Relaxed structures from a DFT study of SiHN(CH3)2 adsorbed on Si-terminated tetragonal MoSi2(112)

They can include metastable forms and reference structures, such as a clean host or a free molecule. Learned potentials proposed many of the starting structures, and made any amorphous part.

A slab (C2H7Mo24NSi61), relaxed in rev-vdW-DF2 with the first 48 atoms held:
95
Lattice="12.8556 0 0 -3.222 9.6417 0 0 0 25" pbc="T T F"
Si 3.178 3.18 6
Si 9.606 3.18 6
Si -0.039 6.394 6
Si 6.389 6.394 6
Si 3.172 9.608 6
Si 9.6 9.608 6
Si 5.609 2.397 6.673
Si 12.036 2.397 6.673
Si 2.392 5.611 6.673
Si 8.82 5.611 6.673
Si -0.825 8.825 6.673
Si 5.603 8.825 6.673
Mo 1.581 1.583 7.321
Mo 8.009 1.583 7.321
Mo 4.793 4.797 7.321
Mo 11.22 4.797 7.321
Mo 1.576 8.011 7.321
Mo 8.004 8.011 7.321
Si 3.982 0.769 7.968
Si 10.41 0.769 7.968
Si 0.765 3.983 7.968
Si 7.193 3.983 7.968
Si 3.977 7.197 7.968
Si 10.404 7.197 7.968
Si 3.196 3.199 8.641
Si 9.624 3.199 8.641
Si -0.02 6.413 8.641
Si 6.407 6.413 8.641
Si 3.191 9.627 8.641
Si 9.619 9.627 8.641
Mo 5.597 2.385 9.289
Mo 12.024 2.385 9.289
Mo 2.38 5.599 9.289
Mo 8.808 5.599 9.289
Mo -0.836 8.813 9.289
Mo 5.591 8.813 9.289
Si 1.57 1.571 9.937
Si 7.997 1.571 9.937
Si 4.781 4.785 9.937
Si 11.209 4.785 9.937
Si 1.564 7.999 9.937
Si 7.992 7.999 9.937
Si 4 0.787 10.609
Si 10.428 0.787 10.609
Si 0.784 4.001 10.609
Si 7.212 4.001 10.609
Si 3.995 7.215 10.609
Si 10.423 7.215 10.609
Mo 3.186 3.174 11.272
Mo 9.61 3.195 11.27
Mo -0.01 6.409 11.297
Mo 6.392 6.404 11.269
Mo 3.177 9.614 11.281
Mo 9.612 9.63 11.291
Si 5.597 2.408 11.876
Si 12.035 2.402 11.869
Si 2.399 5.591 11.875
Si 8.816 5.612 11.852
Si -0.808 8.802 11.857
Si 5.593 8.835 11.866
Si 1.633 7.977 12.527
Si 1.56 1.626 12.659
Si 8.022 1.603 12.687
Si 4.796 4.77 12.728
Si 11.199 4.797 12.709
Si 7.981 7.987 12.681
Mo 4.036 0.739 13.209
Mo 10.425 0.831 13.175
Mo 0.82 4.034 13.191
Mo 7.235 4.047 13.175
Mo 4.019 7.239 13.17
Mo 10.434 7.237 13.16
Si 3.238 3.1 13.877
Si 9.58 3.212 13.874
Si -0.05 6.41 13.878
Si 6.403 6.386 13.873
Si 3.259 9.598 13.856
Si 9.421 9.608 13.88
Si 8.885 5.696 14.345
Si -1.22 9.292 14.338
Si 5.901 2.295 14.381
Si 11.933 2.671 14.37
Si 2.721 5.425 14.364
Si 5.819 8.743 14.374
Si 1.045 8.406 14.955
H 1.921 8.118 16.141
N -0.585 8.908 16.061
H -1.448 6.981 16.235
H 3.405 1.23 16.312
C 2.916 0.448 16.91
C -1.211 7.845 16.87
H 1.973 0.845 17.32
H -2.146 8.214 17.321
H 3.579 0.157 17.74
H -0.518 7.54 17.671

A slab (C2H7Mo24NSi61), relaxed in rev-vdW-DF2 with the first 48 atoms held:
95
Lattice="12.8556 0 0 -3.222 9.6417 0 0 0 25" pbc="T T F"
Si 3.178 3.18 6
Si 9.606 3.18 6
Si -0.039 6.394 6
Si 6.389 6.394 6
Si 3.172 9.608 6
Si 9.6 9.608 6
Si 5.609 2.397 6.673
Si 12.036 2.397 6.673
Si 2.392 5.611 6.673
Si 8.82 5.611 6.673
Si -0.825 8.825 6.673
Si 5.603 8.825 6.673
Mo 1.581 1.583 7.321
Mo 8.009 1.583 7.321
Mo 4.793 4.797 7.321
Mo 11.22 4.797 7.321
Mo 1.576 8.011 7.321
Mo 8.004 8.011 7.321
Si 3.982 0.769 7.968
Si 10.41 0.769 7.968
Si 0.765 3.983 7.968
Si 7.193 3.983 7.968
Si 3.977 7.197 7.968
Si 10.404 7.197 7.968
Si 3.196 3.199 8.641
Si 9.624 3.199 8.641
Si -0.02 6.413 8.641
Si 6.407 6.413 8.641
Si 3.191 9.627 8.641
Si 9.619 9.627 8.641
Mo 5.597 2.385 9.289
Mo 12.024 2.385 9.289
Mo 2.38 5.599 9.289
Mo 8.808 5.599 9.289
Mo -0.836 8.813 9.289
Mo 5.591 8.813 9.289
Si 1.57 1.571 9.937
Si 7.997 1.571 9.937
Si 4.781 4.785 9.937
Si 11.209 4.785 9.937
Si 1.564 7.999 9.937
Si 7.992 7.999 9.937
Si 4 0.787 10.609
Si 10.428 0.787 10.609
Si 0.784 4.001 10.609
Si 7.212 4.001 10.609
Si 3.995 7.215 10.609
Si 10.423 7.215 10.609
Mo 3.187 3.19 11.266
Mo 9.61 3.198 11.251
Mo -0.023 6.406 11.281
Mo 6.399 6.407 11.269
Mo 3.181 9.612 11.256
Mo 9.618 9.603 11.322
Si 5.611 2.405 11.849
Si 8.806 5.607 11.845
Si 12.049 2.398 11.866
Si 2.395 5.603 11.863
Si -0.846 8.848 11.875
Si 5.604 8.822 11.859
Si 1.625 8.002 12.63
Si 7.983 1.574 12.717
Si 4.797 4.791 12.726
Si 11.206 4.795 12.685
Si 8.001 8.039 12.724
Si 1.605 1.574 12.763
Mo 4.044 0.804 13.165
Mo 10.414 0.833 13.155
Mo 0.813 4.018 13.17
Mo 7.222 4.013 13.168
Mo -2.385 7.195 13.213
Mo 4.019 7.242 13.184
Si 9.578 3.205 13.834
Si 12.73 0.209 13.921
Si 3.214 3.154 13.86
Si -0.004 6.316 13.862
Si 6.404 6.453 13.863
Si 3.169 9.611 13.858
Si 5.702 2.408 14.345
Si 8.785 5.681 14.319
Si 11.89 2.688 14.383
Si 2.6 5.515 14.359
Si -0.343 8.598 14.369
Si 5.558 9.005 14.366
Si 10.067 8.194 15.429
H 1.823 1.131 16.128
N -1.125 8.669 16.175
H -0.7 6.631 16.615
H 9.184 8.012 16.633
C 2.178 0.359 16.824
H 3.223 0.577 17.094
C -0.592 7.621 17.082
H 0.474 7.807 17.284
H 1.553 0.365 17.731
H -1.152 7.633 18.031

A slab (C2H7Mo24NSi61), relaxed in rev-vdW-DF2 with the first 48 atoms held:
95
Lattice="12.8556 0 0 -3.222 9.6417 0 0 0 25" pbc="T T F"
Si 3.178 3.18 6
Si 9.606 3.18 6
Si -0.039 6.394 6
Si 6.389 6.394 6
Si 3.172 9.608 6
Si 9.6 9.608 6
Si 5.609 2.397 6.673
Si 12.036 2.397 6.673
Si 2.392 5.611 6.673
Si 8.82 5.611 6.673
Si -0.825 8.825 6.673
Si 5.603 8.825 6.673
Mo 1.581 1.583 7.321
Mo 8.009 1.583 7.321
Mo 4.793 4.797 7.321
Mo 11.22 4.797 7.321
Mo 1.576 8.011 7.321
Mo 8.004 8.011 7.321
Si 3.982 0.769 7.968
Si 10.41 0.769 7.968
Si 0.765 3.983 7.968
Si 7.193 3.983 7.968
Si 3.977 7.197 7.968
Si 10.404 7.197 7.968
Si 3.196 3.199 8.641
Si 9.624 3.199 8.641
Si -0.02 6.413 8.641
Si 6.407 6.413 8.641
Si 3.191 9.627 8.641
Si 9.619 9.627 8.641
Mo 5.597 2.385 9.289
Mo 12.024 2.385 9.289
Mo 2.38 5.599 9.289
Mo 8.808 5.599 9.289
Mo -0.836 8.813 9.289
Mo 5.591 8.813 9.289
Si 1.57 1.571 9.937
Si 7.997 1.571 9.937
Si 4.781 4.785 9.937
Si 11.209 4.785 9.937
Si 1.564 7.999 9.937
Si 7.992 7.999 9.937
Si 4 0.787 10.609
Si 10.428 0.787 10.609
Si 0.784 4.001 10.609
Si 7.212 4.001 10.609
Si 3.995 7.215 10.609
Si 10.423 7.215 10.609
Mo 3.189 3.197 11.261
Mo 9.613 3.192 11.271
Mo -0.032 6.401 11.267
Mo 6.401 6.407 11.26
Mo 3.178 9.615 11.27
Mo 9.615 9.621 11.281
Si -0.814 8.811 11.836
Si 5.62 2.397 11.942
Si 12.04 2.394 11.853
Si 2.395 5.607 11.858
Si 8.819 5.612 11.857
Si 5.591 8.844 11.854
Si 4.81 4.824 12.642
Si 1.578 1.594 12.721
Si 11.209 4.806 12.726
Si 1.564 8.001 12.709
Si 7.994 8.003 12.719
Si 7.994 1.597 12.773
Mo 4.022 0.78 13.129
Mo 10.448 0.814 13.18
Mo 0.815 4.021 13.18
Mo 7.227 4.039 13.19
Mo -2.415 7.242 13.198
Mo 4.02 7.214 13.165
Si 3.159 3.207 13.826
Si 3.245 9.596 13.839
Si 12.781 0.002 13.868
Si 9.574 3.204 13.87
Si 6.388 6.383 13.859
Si -0.069 6.457 13.864
Si 11.949 2.62 14.332
Si 8.838 5.699 14.331
Si 2.278 5.845 14.347
Si 5.765 8.771 14.342
Si -0.961 9.17 14.379
Si 5.38 2.713 14.608
Si 4.552 0.639 15.537
H 1.861 1.871 16.082
N -0.455 9.593 16.203
H 2.164 9.462 16.482
H 0.302 7.677 16.701
C 1.923 1.025 16.784
H 0.904 0.65 16.971
C -0.355 8.446 17.131
H -1.353 8.008 17.298
H 2.366 1.37 17.731
H 0.066 8.78 18.093

A slab (C2H7Mo24NSi61), relaxed in rev-vdW-DF2 with the first 48 atoms held:
95
Lattice="12.8556 0 0 -3.222 9.6417 0 0 0 25" pbc="T T F"
Si 3.178 3.18 6
Si 9.606 3.18 6
Si -0.039 6.394 6
Si 6.389 6.394 6
Si 3.172 9.608 6
Si 9.6 9.608 6
Si 5.609 2.397 6.673
Si 12.036 2.397 6.673
Si 2.392 5.611 6.673
Si 8.82 5.611 6.673
Si -0.825 8.825 6.673
Si 5.603 8.825 6.673
Mo 1.581 1.583 7.321
Mo 8.009 1.583 7.321
Mo 4.793 4.797 7.321
Mo 11.22 4.797 7.321
Mo 1.576 8.011 7.321
Mo 8.004 8.011 7.321
Si 3.982 0.769 7.968
Si 10.41 0.769 7.968
Si 0.765 3.983 7.968
Si 7.193 3.983 7.968
Si 3.977 7.197 7.968
Si 10.404 7.197 7.968
Si 3.196 3.199 8.641
Si 9.624 3.199 8.641
Si -0.02 6.413 8.641
Si 6.407 6.413 8.641
Si 3.191 9.627 8.641
Si 9.619 9.627 8.641
Mo 5.597 2.385 9.289
Mo 12.024 2.385 9.289
Mo 2.38 5.599 9.289
Mo 8.808 5.599 9.289
Mo -0.836 8.813 9.289
Mo 5.591 8.813 9.289
Si 1.57 1.571 9.937
Si 7.997 1.571 9.937
Si 4.781 4.785 9.937
Si 11.209 4.785 9.937
Si 1.564 7.999 9.937
Si 7.992 7.999 9.937
Si 4 0.787 10.609
Si 10.428 0.787 10.609
Si 0.784 4.001 10.609
Si 7.212 4.001 10.609
Si 3.995 7.215 10.609
Si 10.423 7.215 10.609
Mo 3.194 3.184 11.264
Mo 9.619 3.194 11.262
Mo -0.027 6.406 11.34
Mo 6.398 6.4 11.268
Mo 3.184 9.612 11.257
Mo 9.604 9.613 11.258
Si 5.615 2.4 11.845
Si 8.815 5.625 11.824
Si -0.866 8.858 11.841
Si 12.041 2.398 11.863
Si 2.381 5.601 11.874
Si 5.606 8.832 11.851
Si 1.671 8.007 12.617
Si 1.595 1.544 12.742
Si 8.017 1.56 12.738
Si 4.809 4.772 12.709
Si 11.244 4.778 12.68
Si 8.006 7.988 12.736
Mo 4.051 0.81 13.156
Mo 10.454 0.808 13.172
Mo 0.826 3.988 13.174
Mo 7.231 4.016 13.173
Mo 4.027 7.234 13.179
Mo 10.405 7.256 13.201
Si 9.657 3.129 13.825
Si 3.219 3.107 13.865
Si 6.433 6.349 13.861
Si 9.632 9.545 13.865
Si 3.23 9.572 13.859
Si -0.313 8.516 14.184
Si 5.831 2.298 14.317
Si 2.712 5.44 14.343
Si 9.064 5.411 14.335
Si -0.01 6.077 14.28
Si 5.857 8.703 14.333
Si -0.502 2.209 14.357
Si -1.827 6.684 15.563
N 9.532 5.637 16.199
H 8.371 7.418 16.284
H 10.599 3.834 16.525
H -1.524 7.556 16.751
C 8.57 6.528 16.901
C 9.823 4.437 17.015
H 8.91 3.829 17.129
H 7.624 5.991 17.068
H 8.994 6.843 17.867
H 10.181 4.749 18.01

A slab (C2H7Mo24NSi61), relaxed in rev-vdW-DF2 with the first 48 atoms held:
95
Lattice="12.8556 0 0 -3.222 9.6417 0 0 0 25" pbc="T T F"
Si 3.178 3.18 6
Si 9.606 3.18 6
Si -0.039 6.394 6
Si 6.389 6.394 6
Si 3.172 9.608 6
Si 9.6 9.608 6
Si 5.609 2.397 6.673
Si 12.036 2.397 6.673
Si 2.392 5.611 6.673
Si 8.82 5.611 6.673
Si -0.825 8.825 6.673
Si 5.603 8.825 6.673
Mo 1.581 1.583 7.321
Mo 8.009 1.583 7.321
Mo 4.793 4.797 7.321
Mo 11.22 4.797 7.321
Mo 1.576 8.011 7.321
Mo 8.004 8.011 7.321
Si 3.982 0.769 7.968
Si 10.41 0.769 7.968
Si 0.765 3.983 7.968
Si 7.193 3.983 7.968
Si 3.977 7.197 7.968
Si 10.404 7.197 7.968
Si 3.196 3.199 8.641
Si 9.624 3.199 8.641
Si -0.02 6.413 8.641
Si 6.407 6.413 8.641
Si 3.191 9.627 8.641
Si 9.619 9.627 8.641
Mo 5.597 2.385 9.289
Mo 12.024 2.385 9.289
Mo 2.38 5.599 9.289
Mo 8.808 5.599 9.289
Mo -0.836 8.813 9.289
Mo 5.591 8.813 9.289
Si 1.57 1.571 9.937
Si 7.997 1.571 9.937
Si 4.781 4.785 9.937
Si 11.209 4.785 9.937
Si 1.564 7.999 9.937
Si 7.992 7.999 9.937
Si 4 0.787 10.609
Si 10.428 0.787 10.609
Si 0.784 4.001 10.609
Si 7.212 4.001 10.609
Si 3.995 7.215 10.609
Si 10.423 7.215 10.609
Mo 3.196 3.18 11.259
Mo 9.63 3.205 11.314
Mo -0.03 6.415 11.273
Mo 6.391 6.408 11.264
Mo 3.174 9.618 11.257
Mo 9.619 9.618 11.294
Si 2.414 5.574 11.829
Si 5.607 2.39 11.855
Si 12.024 2.408 11.914
Si 8.826 5.602 11.855
Si -0.849 8.818 11.86
Si 5.599 8.828 11.865
Si -1.603 4.825 12.59
Si 1.589 8.049 12.591
Si 1.611 1.577 12.684
Si 7.966 1.569 12.723
Si 4.762 4.797 12.746
Si 7.966 8.023 12.709
Mo 0.818 4.018 13.115
Mo 4.015 0.788 13.189
Mo 10.429 0.802 13.168
Mo 7.226 4.019 13.166
Mo 10.437 7.221 13.182
Mo 3.994 7.251 13.177
Si 6.362 0.013 13.858
Si 9.512 3.142 13.885
Si 3.117 3.212 13.881
Si 6.292 6.445 13.86
Si 9.611 9.542 13.886
Si 2.087 5.995 14.194
Si 5.488 2.64 14.339
Si 8.595 5.904 14.299
Si -0.35 6.064 14.305
Si -0.523 8.586 14.294
Si -0.464 2.201 14.399
Si 5.499 9.078 14.364
Si 11.075 3.666 15.623
N -0.859 5.289 16.093
H 0.971 4.212 16.31
H 10.292 6.533 16.382
C 0.339 4.897 16.892
C -1.67 6.216 16.932
H 10.426 3.383 16.955
H 0.921 5.797 17.147
H -1.065 7.106 17.17
H 0.018 4.402 17.822
H 10.892 5.717 17.868
